Relaxed crystal structures

Zr18Al18C30Cl (P31m), no spin, relaxed in r2SCAN:
{"group": "P31m", "cell": {"a": 5.767, "c": 31.214}, "sites": [["Cl", "1a", 0, 0, 0.1914], ["Zr", "3c", 0.3337, 0, -0.0283], ["Zr", "3c", 0.3333, 0, 0.5273], ["Al", "3c", 0.3328, 0, 0.2975], ["Al", "3c", 0.3333, 0, 0.7501], ["C", "3c", 0.3425, 0, 0.1087], ["C", "3c", 0.3332, 0, 0.3956], ["C", "3c", 0.3333, 0, 0.6632], ["C", "3c", 0.3333, 0, 0.8366], ["Zr", "3c", 0.6667, 0, 0.6129], ["Zr", "3c", 0.6667, 0, 0.8871], ["Al", "3c", 0.6795, 0, 0.1289], ["Al", "3c", 0.6663, 0, 0.367], ["C", "3c", 0.6662, 0, 0.304], ["C", "3c", 0.6673, 0, 0.0167], ["C", "3c", 0.6667, 0, 0.484], ["Zr", "1a", 0, 0, 0.0553], ["Zr", "2b", "1/3", "2/3", 0.0563], ["Zr", "1a", 0, 0, 0.4409], ["Zr", "2b", "1/3", "2/3", 0.4409], ["Al", "1a", 0, 0, 0.6855], ["Al", "2b", "1/3", "2/3", 0.6855], ["Al", "1a", 0, 0, 0.8144], ["Al", "2b", "1/3", "2/3", 0.8144], ["C", "1a", 0, 0, 0.75], ["C", "2b", "1/3", "2/3", 0.75], ["C", "1a", 0, 0, 0.5725], ["C", "2b", "1/3", "2/3", 0.5725], ["C", "1a", 0, 0, 0.9273], ["C", "2b", "1/3", "2/3", 0.9274]]}

Zr18Al18C29S (P31m), no spin, relaxed in r2SCAN:
{"group": "P31m", "cell": {"a": 5.827, "c": 27.721}, "sites": [["Zr", "3c", 0.3536, 0, 0.499], ["Zr", "3c", 0.3333, 0, 0.0024], ["Al", "3c", 0.3336, 0, 0.2501], ["Al", "3c", 0.3326, 0, 0.7575], ["C", "3c", 0.3334, 0, 0.1543], ["C", "3c", 0.3341, 0, 0.3482], ["C", "3c", 0.3334, 0, 0.6558], ["C", "3c", 0.3333, 0, 0.8496], ["Zr", "3c", 0.637, 0, 0.6006], ["Zr", "3c", 0.6667, 0, 0.908], ["Al", "3c", 0.6668, 0, 0.1785], ["Al", "3c", 0.6678, 0, 0.3231], ["C", "3c", 0.6668, 0, 0.2509], ["C", "3c", 0.6667, 0, 0.0524], ["C", "3c", 0.667, 0, 0.45], ["Zr", "1a", 0, 0, 0.0972], ["Zr", "2b", "1/3", "2/3", 0.0972], ["Zr", "1a", 0, 0, 0.4057], ["Zr", "2b", "1/3", "2/3", 0.4041], ["Al", "1a", 0, 0, 0.6812], ["Al", "2b", "1/3", "2/3", 0.6828], ["Al", "1a", 0, 0, 0.8268], ["Al", "2b", "1/3", "2/3", 0.8269], ["C", "1a", 0, 0, 0.7539], ["C", "2b", "1/3", "2/3", 0.7543], ["S", "1a", 0, 0, 0.5521], ["C", "2b", "1/3", "2/3", 0.552], ["C", "1a", 0, 0, 0.9523], ["C", "2b", "1/3", "2/3", 0.9523]]}
